Relaxed structures: amorphous Zr66Sc22Al6Nb6 oxide

A learned potential made each cell by melting and quenching, and DFT then relaxed it at 0 K.

A cell of the glass, with its volume free (Al2Nb2O66Sc8Zr23), relaxed in r2SCAN+rVV10:
101
Lattice="10.735 0 0 0 10.735 0 0 0 10.735" pbc="T T T"
O 4.164 0.404 0.018
O 6.917 1.951 0.06
O 1.221 9.586 0.125
O 0.595 6.961 0.393
Nb 3.459 4.806 0.481
Zr 6.648 3.994 0.592
O 3.775 8.502 0.821
Al 1.408 2.823 0.917
O 8.926 7.465 0.862
O 6.202 7.666 1.044
O 6.976 10.102 1.029
O 9.133 1.413 1.239
O 0.035 3.919 1.229
O 8.279 4.741 1.28
Sc 10.468 10.619 1.423
Zr 1.908 8.164 1.544
Sc 4.178 1.737 1.594
O 5.19 5.128 1.635
Zr 9.976 5.874 1.72
O 2.913 3.21 1.8
O 2.853 6.163 1.773
Sc 7.253 1.118 2.034
O 0.885 1.509 2.081
Zr 7.725 8.402 2.183
O 5.819 2.673 2.305
Sc 4.713 7.122 2.288
Zr 9.878 2.767 2.743
O 1.007 9.676 2.853
O 9.176 9.735 2.891
O 3.503 0.415 3.021
O 0.618 7.11 2.997
O 3.254 8.246 3.335
O 8.111 2.141 3.544
O 9.56 4.631 3.459
O 8.825 7.164 3.48
O 6.262 0.202 3.633
Sc 5.304 4.23 3.628
O 5.965 8.218 3.683
O 1.425 4.612 3.771
Zr 1.604 0.676 4.022
O 6.71 5.493 4.161
O 4.324 5.965 4.156
Zr 2.29 6.316 4.208
Zr 10.402 8.532 4.2
Zr 4.541 9.834 4.232
O 0.113 2.084 4.408
O 2.595 2.324 4.904
Zr 8.608 5.626 4.908
Zr 6.921 1.59 5.068
O 5.299 2.851 5.13
O 1.337 7.706 5.432
O 0.29 10.17 5.434
Zr 1.13 3.665 5.501
Zr 5.739 6.944 5.469
O 2.879 10.573 5.518
O 7.948 3.685 5.824
O 10.395 5.227 5.904
O 4.284 8.507 5.926
O 5.402 0.354 6.036
O 2.575 5.217 5.985
O 9.422 7.77 5.965
O 8.416 1.215 6.308
Zr 3.885 1.915 6.402
O 7.405 6.15 6.569
O 6.743 8.572 6.708
Zr 1.914 9.101 6.788
O 10.535 2.65 6.891
Sc 10.176 0.519 6.999
O 4.931 6.129 7.19
Al 8.43 8.533 7.23
O 2.187 3.01 7.432
Nb 8.571 3.045 7.432
Zr 10.415 6.283 7.588
Zr 5.128 9.646 7.568
O 4.631 3.296 7.77
Zr 3.365 4.889 7.828
O 1.217 0.016 7.908
O 8.946 10.003 8.008
O 0.581 8.026 8.143
O 3.958 0.78 8.16
O 7.122 2.278 8.278
O 1.228 5.211 8.258
O 3.257 9.126 8.393
O 9.494 4.448 8.458
Zr 6.612 6.452 8.454
O 8.705 7.306 8.582
Zr 0.629 3.232 8.787
O 9.639 1.774 8.91
O 5.686 8.135 9.078
O 6.284 10.609 9.115
Sc 5.322 1.909 9.25
Zr 2.392 0.001 9.561
O 6.703 4.893 9.552
Zr 8.214 0.594 9.748
O 3.87 5.746 9.686
Sc 10.204 8.25 9.997
O 1.393 1.713 10.177
O 1.938 4.064 10.339
O 4.62 3.227 10.641
O 9.391 9.946 10.593
Zr 5.428 9.272 10.719

A cell of the glass, with its volume free (Al2Nb2O66Sc8Zr23), relaxed in r2SCAN+rVV10:
101
Lattice="10.7861 0 0 0 10.7861 0 0 0 10.7861" pbc="T T T"
O 9.993 3.941 0.103
O 10.574 6.811 0.088
O 9.939 0.079 0.353
O 3.408 1.075 0.403
O 5.443 7.528 0.553
Zr 6.709 3.101 0.88
O 1.847 3.712 0.861
Sc 10.554 8.821 0.946
Sc 1.151 1.085 0.951
Zr 8.014 0.171 1.135
Zr 1.301 5.949 1.246
O 2.919 7.245 1.17
O 5.946 1.055 1.297
Al 9.553 3.54 1.832
O 7.969 4.707 1.774
O 8.807 9.095 1.838
O 4.791 3.194 1.896
O 1.116 10.102 1.898
O 8.192 2.208 2.121
O 10.765 2.198 2.231
Zr 4.783 7.779 2.411
Zr 4.24 0.931 2.489
O 0.582 7.574 2.475
O 4.031 9.729 2.506
O 10.606 4.76 2.654
O 2.348 1.554 2.778
Sc 1.7 3.487 3.026
O 2.067 5.538 3.132
O 7.334 10.69 3.17
O 6.631 7.758 3.285
O 5.154 5.62 3.361
Zr 1.897 9.026 3.442
Al 4.987 3.693 3.609
Zr 7.281 5.75 3.558
Zr 8.336 8.964 3.754
O 3.371 7.741 3.915
Sc 0.234 1.138 3.963
O 6.746 3.71 3.987
Zr 7.395 1.7 4.135
O 9.006 6.922 4.063
O 5.152 1.746 4.208
Zr 0.322 6.152 4.224
O 3.388 3.81 4.32
O 9.851 10.251 4.313
O 9.221 2.091 4.793
Sc 3.546 5.973 4.813
O 1.515 10.503 4.803
O 0.879 2.935 4.857
O 0.785 8.035 4.938
O 9.874 5.182 5.715
O 1.712 5.583 5.675
O 7.137 5.856 5.658
O 6.986 0.586 5.844
O 8.461 8.758 5.951
Zr 0.099 9.594 6.086
O 4.371 10.02 6.08
Sc 9.999 3.253 6.207
Zr 2.398 3.694 6.243
O 4.746 7.053 6.169
O 3.121 1.832 6.368
Zr 4.947 1.009 6.528
Zr 8.856 6.73 6.534
O 4.091 4.71 6.579
O 9.526 0.158 7.122
Zr 5.809 5.507 7.174
O 10.486 7.83 7.315
Nb 7.779 10.162 7.263
O 6.176 3.378 7.361
Zr 4.339 8.534 7.426
O 0.787 3.058 7.468
O 6.412 8.844 7.613
O 1.147 10.427 7.63
O 8.885 2.87 7.91
Sc 2.169 1.277 8.125
O 7.873 6.286 8.205
O 6.558 0.745 8.281
O 4.024 0.633 8.389
O 2.709 7.601 8.401
Nb 7.266 2.616 8.711
O 10.424 5.385 8.662
O 5.341 6.772 8.7
O 2.738 3.266 8.92
Zr 0.778 7.238 8.933
O 8.485 9.515 8.93
Sc 10.354 10.636 9.123
Zr 0.743 3.775 9.465
O 4.614 9.099 9.504
O 0.786 1.577 9.716
Zr 6.742 8.187 9.686
O 0.529 9.022 9.839
O 7.285 4.194 9.921
O 5.421 2.465 9.993
O 1.915 5.682 9.98
Zr 5.089 0.302 10.112
Zr 8.84 5.575 10.074
Zr 3.846 6.857 10.149
O 7.837 1.737 10.427
O 4.551 5.053 10.646
Zr 3.682 3.34 10.684
O 8.009 7.167 10.764
O 6.716 9.928 10.754

A cell of the glass, with its volume free (Al2Nb2O66Sc8Zr23), relaxed in r2SCAN+rVV10:
101
Lattice="10.5595 0 0 0 10.5595 0 0 0 10.5595" pbc="T T T"
O 6.497 3.837 0.012
Nb 9.532 0.67 0.421
O 5.428 1.49 0.381
O 7.607 6.194 0.385
Sc 5.464 9.706 0.359
O 8.247 2.01 0.702
O 2.605 7.248 0.709
O 2.886 2.254 0.94
Zr 4.732 3.378 0.857
Sc 1.072 8.594 0.892
O 5.504 7.569 0.987
O 9.925 7.179 1.144
O 7.38 9.681 1.156
Sc 8.058 4.211 1.254
Zr 1.088 3.419 1.486
O 1.903 10.537 1.638
Sc 7.52 7.698 1.707
O 9.916 9.874 1.66
Zr 3.999 6.621 1.964
O 5.168 4.915 2.347
O 4.881 10.058 2.27
O 10.264 1.777 2.423
O 10.011 4.36 2.437
Zr 3.526 0.86 2.608
O 1.903 5.264 2.663
O 4.758 2.461 2.758
Zr 10.392 6.4 2.911
O 1.02 8.262 2.943
O 8.304 6.238 3.047
O 7.633 3.184 3.087
Sc 7.143 10.363 3.088
Zr 0.419 0.06 3.337
O 2.023 2.793 3.264
O 6.839 8.401 3.543
O 3.671 7.775 3.569
Zr 9.52 3.021 3.991
Zr 5.827 3.654 4.027
O 8.971 10.186 4.085
O 2.518 0.252 4.259
Nb 2.294 4.251 4.449
O 5.853 0.32 4.494
Sc 5.104 8.866 4.717
O 9.996 7.375 4.75
Zr 1.955 8.147 4.825
O 0.291 4.432 4.894
O 4.048 4.727 4.891
Zr 7.545 6.804 4.947
O 0.045 1.566 5.076
O 6.758 4.955 5.187
O 2.025 6.158 5.25
O 0.671 9.691 5.253
Al 9.49 9.112 5.434
O 5.623 7.137 5.545
O 8.421 2.966 5.687
O 5.528 2.687 5.791
O 2.487 2.888 5.891
O 8.007 8.406 6.131
O 3.458 8.575 6.072
Zr 1.92 0.94 6.235
Al 5.728 0.883 6.173
O 8.734 5.688 6.315
Zr 0.116 5.919 6.365
Sc 4.028 6.379 6.532
O 5.698 9.584 6.676
O 3.989 0.877 6.798
Zr 9.249 1.55 6.868
O 0.899 7.72 6.866
O 7.329 0.841 7.043
O 9.581 10.031 7.042
Zr 7.261 4.238 7.109
Zr 4.042 3.278 7.391
O 5.358 5.177 7.621
O 0.552 1.884 7.698
O 2.795 4.969 7.659
Zr 7.465 9.392 7.925
O 2.051 10.186 7.89
Zr 4.138 9.409 7.985
O 5.9 2.848 8.226
O 8.658 2.949 8.295
O 0.086 5.327 8.283
Zr 0.296 8.98 8.31
O 3.678 7.37 8.385
O 7.697 5.583 8.589
O 8.982 8.161 8.832
O 3.094 2.345 8.866
O 6.149 8.068 8.923
Sc 0.052 3.444 9.03
O 5.976 10.509 9.045
O 8.596 0.314 9.36
Zr 2.408 6.04 9.426
Zr 6.9 1.777 9.545
Zr 5.965 6.172 9.544
O 0.793 7.427 9.594
Zr 9.366 6.324 9.73
Zr 2.259 0.878 9.958
O 3.588 9.922 9.984
O 0.564 10.097 10.013
O 1.559 4.429 10.377
O 4.185 5.276 10.415
O 0.402 1.996 10.519
O 9.526 4.39 10.489

A cell of the glass, with its volume free (Al3Nb2O66Sc7Zr23), relaxed in r2SCAN+rVV10:
101
Lattice="10.7255 0 0 0 10.7255 0 0 0 10.7255" pbc="T T T"
Zr 2.226 4.753 0.069
O 6.74 10.37 0.084
O 4.468 0.924 0.255
O 2.787 6.733 0.412
O 9.989 0.093 0.64
O 1.658 1.235 0.561
O 1.523 9.36 0.666
O 8.061 6.001 0.877
O 4.045 9.215 0.88
O 9.182 3.487 1.025
O 6.207 3.574 1.14
O 5.486 6.769 1.102
O 3.57 3.766 1.247
Sc 8.288 10 1.372
Al 5.371 10.409 1.356
Zr 10.029 5.454 1.462
O 1.145 4.76 1.845
O 0.387 7.361 1.762
Al 7.713 2.988 1.861
O 7.796 1.21 2.035
Zr 2.634 8.021 2.054
Zr 0.797 0.276 2.163
Zr 4.866 5.131 2.227
Sc 7.181 7.11 2.271
O 8.742 8.3 2.255
O 6.322 9.2 2.455
O 10.556 1.931 2.821
O 4.947 0.609 2.923
O 3.277 6.212 3.042
O 1.309 9.247 3.191
O 9.188 5.949 3.297
O 9.655 10.361 3.259
O 6.331 5.795 3.515
O 2.195 0.87 3.637
O 7.921 3.113 3.64
Zr 10.216 8.272 3.608
O 4.846 3.756 3.685
O 3.688 8.878 3.726
Nb 8.536 1.128 3.902
Zr 4.059 1.955 4.207
Zr 2.004 5.249 4.329
Zr 5.485 9.644 4.291
O 2.451 3.287 4.41
O 0.693 6.769 4.452
Sc 0.72 2.327 4.59
O 7.324 0.009 4.659
Sc 6.544 4.167 4.808
O 0.057 4.304 4.82
Zr 2.131 9.958 5.008
O 5.902 2.216 5.202
Nb 9.611 5.777 5.167
O 9.013 7.705 5.205
O 9.639 1.596 5.404
O 4.26 0.144 5.603
O 0.321 9.26 5.569
O 7.93 5.408 5.938
O 5.707 8.413 6.035
O 1.48 0.979 6.112
O 2.58 5.552 6.247
O 2.863 8.689 6.422
O 5.542 4.816 6.601
O 3.77 2.745 6.829
O 10.585 6.334 6.956
Sc 9.772 8.509 6.966
Zr 5.68 1.837 7.078
O 7.747 2.441 7.135
Zr 6.374 6.697 7.112
O 0.326 3.17 7.365
Zr 9.623 1.423 7.46
Zr 4.448 9.394 7.519
Zr 1.977 7.322 7.6
O 6.103 0.025 7.745
Zr 3.823 4.689 7.725
O 8.964 10.285 7.705
Zr 2.065 1.849 7.826
O 4.23 6.811 7.793
O 8.023 7.783 7.892
O 3.354 0.339 8.384
Zr 10.663 4.84 8.428
O 0.475 8.348 8.52
Al 7.701 3.272 8.703
O 8.639 4.734 8.722
O 1.914 5.573 8.74
O 0.467 1.082 8.881
O 5.968 2.971 8.904
O 5.702 8.602 8.971
Zr 7.425 9.646 9.009
O 6.362 6.164 9.054
O 3.122 8.592 9.093
O 3.027 3.082 9.273
O 8.81 2.046 9.37
Sc 8.206 6.542 9.729
O 4.245 5.054 9.83
Zr 4.58 7.107 9.999
O 0.538 3.755 10.092
O 10.308 6.249 10.177
O 8.7 8.61 10.315
Zr 2.876 10.44 10.34
Sc 10.722 8.264 10.544
Zr 4.744 2.876 10.576
Zr 10.374 2.016 10.724

A cell of the glass, with its volume free (Al2Nb2O66Sc8Zr23), relaxed in r2SCAN+rVV10:
101
Lattice="10.6496 0 0 0 10.6496 0 0 0 10.6496" pbc="T T T"
O 4.923 3.461 0.11
O 0.605 7.966 0.144
Zr 4.86 1.033 0.238
Zr 2.429 6.193 0.174
O 1.852 4.172 0.293
O 8.772 9.453 0.362
O 2.896 1.321 0.523
O 8.428 1.436 0.463
Zr 8.952 3.492 0.505
Zr 9.371 7.29 0.746
O 4.391 6.163 0.873
Sc 2.096 9.738 0.894
Zr 6.028 4.971 1.029
Zr 5.132 8.155 1.047
O 7.144 7.027 1.079
O 9.875 5.383 1.154
O 4.083 9.949 1.255
O 0.563 0.427 1.391
Zr 1.498 2.429 1.389
Zr 7.473 10.49 1.661
O 7.469 3.67 1.875
O 5.974 1.215 2.023
O 1.8 6.23 2.17
O 10.182 3.018 2.312
O 9.106 8.1 2.512
O 6.335 8.998 2.65
O 3.952 7.795 2.817
O 1.359 8.968 2.812
O 1.956 3.646 2.967
Zr 0.238 4.999 2.962
O 6.205 5.516 2.981
O 8.769 10.627 3.16
Sc 7.374 7.143 3.289
Al 7.417 4.284 3.559
O 8.882 5.321 3.675
Nb 2.269 7.507 3.674
Sc 9.589 1.669 3.763
O 3.895 0.416 3.901
O 4.487 3.271 3.902
Zr 10.015 9.082 4.012
Zr 5.532 1.628 4.097
O 0.433 0.343 4.231
O 7.59 2.515 4.193
O 0.351 7.042 4.156
Sc 4.833 9.149 4.166
Zr 2.893 3.962 4.838
O 0.373 4.387 4.897
O 5.992 7.586 4.949
O 8.609 7.654 4.904
O 2.657 6.065 5.031
O 2.907 8.826 5.015
Zr 2.243 0.189 5.114
O 6.858 4.689 5.227
O 6.109 10.385 5.263
O 1.945 2.303 5.535
Sc 9.768 6.087 5.566
O 9.637 2.227 5.717
O 9.065 9.883 5.712
Sc 7.347 8.776 6.034
O 5.706 2.277 6.096
Al 0.456 3.135 6.245
Zr 7.684 3.036 6.295
Zr 5.755 5.935 6.29
O 4.063 4.668 6.612
O 3.628 0.507 6.701
O 9.025 4.585 6.837
O 1.072 10.42 6.838
Sc 9.707 0.528 7.006
O 0.229 7.125 6.966
O 1.398 4.427 7.115
O 4.393 7.322 7.147
O 7.328 6.936 7.239
Zr 5.656 0.651 7.319
Zr 2.454 6.202 7.284
O 7.764 1.307 7.407
O 0.418 2.102 7.844
O 6.46 4.431 7.798
O 6.304 9.402 7.794
O 2.355 8.174 8.118
Zr 2.237 0.778 8.197
Zr 8.183 5.475 8.496
O 9.477 9.84 8.609
O 2.846 2.68 8.668
Zr 4.606 3.715 8.717
Zr 0.357 8.231 8.655
Nb 4.255 8.472 8.678
O 5.468 1.79 8.977
O 3.537 5.466 9.037
O 4.03 10.349 9.014
Zr 0.982 3.862 9.072
O 1.158 6.067 9.13
O 9.662 4.276 9.312
O 8.961 7.289 9.345
Sc 7.5 8.881 9.368
O 5.702 7.707 9.639
O 1.249 10.242 9.594
O 7.439 4.733 10.23
Zr 10.058 0.362 10.411
O 0.141 2.368 10.436
O 3.297 8.133 10.43
O 6.288 10.023 10.64

A cell of the glass, with its volume free (Al2Nb3O67Sc7Zr23), relaxed in r2SCAN+rVV10:
102
Lattice="10.8091 0 0 0 10.8091 0 0 0 10.8091" pbc="T T T"
Zr 3.105 8.131 0.014
O 1.447 1.744 0.126
Al 4.966 0.338 0.182
O 7.93 1.144 0.214
O 3.505 10.18 0.239
O 1.249 9.079 0.503
O 6.584 8.671 0.604
Zr 8.218 9.823 0.633
O 8.49 3.546 0.685
Zr 6.053 6.685 0.75
Sc 4.635 3.555 1.096
O 0.278 4.116 1.089
O 1.74 6.633 1.114
O 9.415 8.504 1.406
Zr 9.316 5.116 1.549
O 4.241 7.447 1.533
O 5.634 0.325 1.861
O 2.908 4.25 1.895
O 10.089 1.946 2.02
Zr 0.389 8.092 2.046
O 7.525 6.033 2.123
Zr 8.031 1.902 2.239
Sc 1.458 2.809 2.314
O 3.387 1.853 2.401
O 6.271 3.114 2.478
O 5.186 5.38 2.528
O 8.248 10.65 2.489
Zr 3.173 6.07 2.654
O 10.283 6.416 3.053
O 8.556 3.931 3.244
Nb 4.55 0.761 3.312
O 2.151 7.762 3.334
Nb 6.708 4.731 3.483
O 0.204 9.457 3.642
O 0.97 4.142 3.765
O 3.574 10.131 3.927
Sc 9.116 10.19 4.234
O 8.496 1.545 4.286
O 0.624 1.675 4.36
Sc 9.983 3.082 4.454
O 5.603 1.547 4.671
O 3.338 5.726 4.671
Zr 1.929 9.091 4.742
O 8.568 8.251 4.849
Zr 9.815 6.641 4.938
O 7.891 5.652 5.028
O 5.836 4.249 5.131
O 5.508 7.421 5.102
O 3.1 2.879 5.266
O 7.16 10.245 5.293
Zr 1.904 4.437 5.534
O 10.47 4.832 5.83
O 0.618 7.607 5.769
Nb 6.805 8.488 5.885
Sc 7.526 1.312 6.034
Al 4.028 6.675 6.04
Zr 0.676 1.148 6.246
O 10.002 10.543 6.213
O 2.265 10.683 6.197
Zr 4.777 2.718 6.29
O 9.571 2.399 6.377
O 3.145 8.25 6.35
Zr 6.933 5.2 6.762
O 2.596 5.822 7.032
O 1.236 3.066 7.104
O 5.083 0.944 7.159
O 6.748 3.066 7.272
O 5.162 5.946 7.291
O 7.648 7.44 7.266
O 5.579 9.086 7.313
Zr 3.793 10.21 7.498
Zr 1.498 7.487 7.719
Zr 10.022 3.825 7.766
O 7.852 0.436 7.868
O 3.9 3.496 7.963
O 8.527 5.17 7.99
O 10.527 8.449 8.256
Zr 9.64 10.316 8.304
O 0.554 0.743 8.355
O 0.158 5.891 8.434
O 2.437 9.131 8.781
O 3.085 0.817 8.881
Zr 2.283 2.661 8.921
O 8.842 2.563 9.037
Sc 4.063 5.424 9.006
Zr 9.1 6.966 9.01
Zr 6.914 1.701 9.201
Sc 6.391 8.564 9.18
O 0.344 3.511 9.44
O 8.404 9.012 9.413
O 2.392 6.678 9.474
O 6.012 10.59 9.679
O 4.778 7.486 9.762
O 7.325 6.694 9.914
O 2.762 4.2 10.108
Zr 1.539 10.707 10.124
O 10.132 0.035 10.356
Zr 1.033 5.346 10.36
O 5.21 2.072 10.557
O 5.242 4.991 10.638
Zr 10.035 2.223 10.757
O 9.961 6.268 10.788
